Relaxed structures: Im-3m Li(110) on P6/mmm TaB2(10-11)

6 cells of Li(110) on 4 of TaB2(10-11), with [1-1-1] along [1-210]; the film is strained by +2.4% and −0.1% in the plane and −0.6% along its normal. The learned potential PET-MAD placed the film on the substrate, for up to three pairs of terminations. DFT then relaxed up to 6 Å on each side of the interface, with the rest of the substrate held and the rest of the film rigid, and the same atoms of each slab alone.

The interface (B48Li30Ta24), relaxed in r2SCAN+rVV10:
102
Lattice="-6.1639 0 0 0 -8.5047 0 0 0 35.84" pbc="T T F"
B -6.162 -6.666 6.718
B -3.08 -6.666 6.718
B -4.621 -2.414 6.718
B -1.539 -2.414 6.718
B -4.622 -6.013 6.993
B -1.54 -6.013 6.993
B -6.163 -1.761 6.993
B -3.081 -1.761 6.993
Ta -4.622 -8.447 7.124
Ta -1.54 -8.447 7.124
Ta -6.163 -4.194 7.124
Ta -3.081 -4.194 7.124
B -4.622 -4.918 8.759
B -1.54 -4.918 8.759
B -6.163 -0.666 8.759
B -3.081 -0.666 8.759
Ta -6.162 -6.734 9.115
Ta -3.08 -6.734 9.115
Ta -4.622 -2.481 9.115
Ta -1.54 -2.481 9.115
B -3.082 -4.327 9.438
B 0 -4.327 9.438
B -4.623 -0.075 9.438
B -1.541 -0.075 9.438
B -4.623 -7.432 10.83
B -1.541 -7.432 10.83
B -3.082 -3.18 10.83
B 0 -3.18 10.83
Ta -4.623 -5.023 11.172
Ta -1.541 -5.023 11.172
Ta -3.082 -0.771 11.172
Ta 0 -0.771 11.172
B -3.082 -6.873 11.521
B 0 -6.873 11.521
B -4.623 -2.62 11.521
B -1.541 -2.62 11.521
B -3.082 -5.756 12.906
B 0 -5.756 12.906
B -4.623 -1.504 12.906
B -1.541 -1.504 12.906
Ta -4.623 -7.596 13.241
Ta -1.541 -7.596 13.241
Ta -3.082 -3.338 13.243
Ta 0 -3.338 13.243
B -4.623 -5.191 13.601
B -1.541 -5.191 13.601
B -3.082 -0.939 13.612
B 0 -0.939 13.612
B -3.082 -8.287 15.012
B 0 -8.287 15.012
B -4.623 -4.032 14.984
B -1.541 -4.032 14.984
Ta -3.082 -5.888 15.305
Ta 0 -5.888 15.305
Ta -4.623 -1.628 15.333
Ta -1.541 -1.628 15.333
B -4.623 -7.71 15.687
B -1.541 -7.71 15.687
B -3.082 -3.448 15.661
B 0 -3.448 15.661
B -4.621 -6.572 17.204
B -1.539 -6.572 17.205
B -3.082 -2.333 17.199
B 0 -2.333 17.199
Ta -3.083 -8.402 17.343
Ta -0.001 -8.402 17.343
Ta -4.622 -4.16 17.28
Ta -1.54 -4.16 17.28
B -6.161 -5.966 17.717
B -3.079 -5.966 17.717
B -4.623 -1.764 17.791
B -1.541 -1.764 17.791
Li -4.595 -6.314 19.416
Li -1.513 -6.314 19.416
Li -3.083 -2.788 19.392
Li -0.001 -2.788 19.392
Li -4.673 -0.503 19.838
Li -1.591 -0.503 19.838
Li -4.807 -4.382 21.823
Li -1.725 -4.382 21.823
Li -6.03 -7.306 22.01
Li -2.948 -7.306 22.01
Li -3.557 -1.659 22.193
Li -0.475 -1.659 22.194
Li -3.724 -5.877 24.457
Li -0.642 -5.877 24.457
Li -5.779 -3.042 24.457
Li -2.697 -3.042 24.457
Li -4.751 -0.207 24.457
Li -1.669 -0.207 24.457
Li -5.779 -7.293 26.864
Li -2.697 -7.293 26.864
Li -4.752 -4.458 26.864
Li -1.67 -4.458 26.864
Li -3.724 -1.623 26.864
Li -0.642 -1.623 26.864
Li -3.721 -5.87 29.218
Li -0.639 -5.87 29.218
Li -5.776 -3.035 29.218
Li -2.694 -3.035 29.218
Li -4.748 -0.2 29.218
Li -1.666 -0.2 29.218

The strained slab of Im-3m Li(110) alone (Li30), relaxed in r2SCAN+rVV10:
30
Lattice="-6.1639 0 0 0 -8.5047 0 0 0 23.04" pbc="T T F"
Li -3.714 -5.867 6.762
Li -0.632 -5.867 6.762
Li -5.769 -3.032 6.762
Li -2.687 -3.032 6.762
Li -4.742 -0.198 6.762
Li -1.66 -0.198 6.762
Li -5.77 -7.289 9.115
Li -2.688 -7.289 9.115
Li -4.743 -4.454 9.115
Li -1.661 -4.454 9.115
Li -3.716 -1.619 9.115
Li -0.634 -1.619 9.115
Li -3.717 -5.875 11.517
Li -0.635 -5.875 11.517
Li -5.772 -3.04 11.517
Li -2.69 -3.04 11.517
Li -4.744 -0.205 11.517
Li -1.662 -0.205 11.517
Li -5.772 -7.291 13.924
Li -2.69 -7.291 13.924
Li -4.744 -4.456 13.924
Li -1.662 -4.456 13.924
Li -3.717 -1.621 13.924
Li -0.635 -1.621 13.924
Li -3.714 -5.868 16.278
Li -0.632 -5.868 16.278
Li -5.769 -3.033 16.278
Li -2.687 -3.033 16.278
Li -4.741 -0.198 16.278
Li -1.659 -0.198 16.278
